Relaxed structures from a DFT study of Si on C's site next to interstitial O in SiC (P63mc); 4H polytype, on the C site with 4 Si at 1.88 to 1.90 Å

They can include metastable forms, forms that only their symmetry keeps from distorting, and reference structures, such as a clean host or a free molecule. Many lattices were held, and may come from another functional. Learned potentials proposed many of the starting structures, and made any amorphous part.

A supercell with the defect (79 C, 1 O and 81 Si atoms, charge +2), relaxed in r2SCAN:
161
Lattice="-6.1558 10.6622 0 7.6948 -2.6655 -10.0772 -12.3116 -5.3311 0" pbc="T T T"
Si 6.134 -0.017 -10.071
Si -0.059 0.081 -10.07
Si -1.513 2.648 -10.075
Si -4.611 2.694 -10.076
Si 1.561 2.663 -10.071
Si 0.097 5.298 -10.075
Si 1.542 7.984 -10.074
Si -0.211 -5.302 -9.964
Si 4.665 -2.722 -10.041
Si 3.038 0.014 -10.041
Si -2.762 5.127 -9.88
Si 1.242 -2.365 -9.819
C -6.166 -5.341 -8.191
C -3.093 -5.339 -8.198
C -7.698 -2.674 -8.2
C -4.622 -2.668 -8.201
C -1.542 -2.654 -8.2
C 4.613 -2.679 -8.178
C -9.226 0.002 -8.197
C -6.156 0.006 -8.203
C -3.079 0.012 -8.199
C -0.005 0.015 -8.177
C 3.068 -0.023 -8.179
C -10.776 2.662 -8.189
C -7.7 2.676 -8.199
C -4.611 2.68 -8.198
C -1.532 2.671 -8.181
C 1.545 2.661 -8.186
C 0.016 5.322 -8.183
C 1.51 -2.614 -8.058
C -6.181 5.334 -8.132
C -3.037 5.306 -8.074
Si -4.626 -6.223 -7.555
Si -6.16 -3.56 -7.574
Si -3.078 -3.562 -7.588
Si -7.696 -0.889 -7.581
Si -4.617 -0.884 -7.585
Si -1.55 -0.877 -7.555
Si -9.233 1.775 -7.562
Si -6.157 1.792 -7.588
Si -3.077 1.783 -7.558
Si 3.081 1.781 -7.559
Si 1.557 4.441 -7.552
Si -0.038 -3.549 -7.497
Si 4.621 -0.896 -7.544
Si 1.524 -0.839 -7.469
Si 0.001 1.787 -7.542
Si -7.723 4.432 -7.529
Si -4.623 4.433 -7.533
Si -1.496 4.423 -7.485
Si -3.073 7.11 -7.523
Si 0.013 7.096 -7.544
C -7.696 -6.22 -5.655
C -9.236 -3.557 -5.669
C -6.154 -3.556 -5.686
C -3.04 -3.571 -5.718
C -10.767 -0.889 -5.66
C -7.702 -0.886 -5.695
C -4.615 -0.887 -5.698
C -1.536 -0.889 -5.662
C -12.31 1.774 -5.656
C -9.234 1.779 -5.667
C -6.156 1.808 -5.711
C -3.077 1.779 -5.663
C 0 1.779 -5.652
C -10.774 4.445 -5.662
C -7.699 4.441 -5.653
C 1.54 -0.868 -5.608
C -4.615 4.443 -5.648
C -1.519 4.433 -5.618
C -6.149 7.106 -5.633
C -3.075 7.109 -5.643
Si -7.698 -2.662 -5.081
Si -4.572 -2.692 -5.145
Si -6.168 0.036 -5.142
Si -3.08 -0.003 -5.059
Si -7.696 2.67 -5.051
Si -9.222 -5.32 -5.014
Si -6.153 -5.327 -5.041
Si -10.772 -2.663 -5.037
Si -1.529 -2.67 -5.049
Si -12.299 0 -5.021
Si -9.232 0.004 -5.047
Si -0.007 0.01 -5.016
Si -13.844 2.666 -5.027
Si -10.771 2.668 -5.039
Si -4.619 2.662 -5.049
Si -1.536 2.658 -5.022
Si -9.23 5.332 -5.049
Si -6.155 5.325 -5.026
Si -3.07 5.326 -5.024
Si -4.608 8.001 -5.017
C -4.525 -2.72 -3.3
C -6.187 0.063 -3.285
C -10.77 -2.663 -3.152
C -7.685 -2.645 -3.169
C -3.084 -0.015 -3.156
C -10.773 2.674 -3.151
C -7.695 2.676 -3.162
C -9.218 5.332 -3.162
C -7.655 7.979 -3.166
C -9.217 -5.312 -3.131
C -12.311 0 -3.141
C -9.241 0.008 -3.148
C -0.005 -0.001 -3.135
C -13.844 2.668 -3.145
C -4.621 2.651 -3.143
C -1.544 2.652 -3.139
C -12.306 5.345 -3.145
C -6.143 5.322 -3.144
C -3.076 5.32 -3.139
C -4.597 7.997 -3.139
Si -6.068 -1.757 -2.904
Si -3.022 -1.809 -2.582
Si -7.713 0.912 -2.552
Si -4.649 0.863 -2.597
Si -10.749 6.217 -2.551
Si -10.773 -4.437 -2.518
Si -7.676 -4.411 -2.518
Si -12.318 -1.779 -2.519
Si -9.241 -1.763 -2.521
Si -13.852 0.887 -2.518
Si -10.785 0.9 -2.52
Si -1.546 0.88 -2.516
Si -6.158 3.549 -2.529
Si -3.082 3.539 -2.524
Si -15.373 3.565 -2.516
Si -12.31 3.564 -2.52
Si -9.235 3.562 -2.532
Si -7.677 6.207 -2.526
Si -4.606 6.217 -2.516
Si -6.13 8.881 -2.518
Si -5.283 -1.366 -0.904
C -4.761 0.583 -0.651
C -10.787 -4.436 -0.628
C -12.362 -1.778 -0.627
C -9.342 -1.754 -0.623
C -13.874 0.883 -0.627
C -10.825 0.915 -0.629
C -1.56 0.876 -0.621
C -7.823 1.017 -0.641
C -6.164 3.532 -0.626
C -3.118 3.496 -0.625
C -15.367 3.582 -0.626
C -12.325 3.582 -0.628
C -9.26 3.582 -0.635
C -10.735 6.176 -0.639
C -7.668 6.197 -0.627
C -4.608 6.219 -0.624
C -13.823 6.32 -0.615
C -9.095 8.85 -0.648
C -6.106 8.88 -0.626
O -6.842 -1.316 -0.207
Si -10.845 -2.668 -0.003
Si -12.344 0.002 -0.007
Si -9.319 0.036 -0.005
Si -16.894 2.673 -0.002
Si -13.852 2.672 -0.007
Si -10.795 2.691 -0.005
Si -3.093 5.317 -0.002
Si -15.394 5.358 -0.002
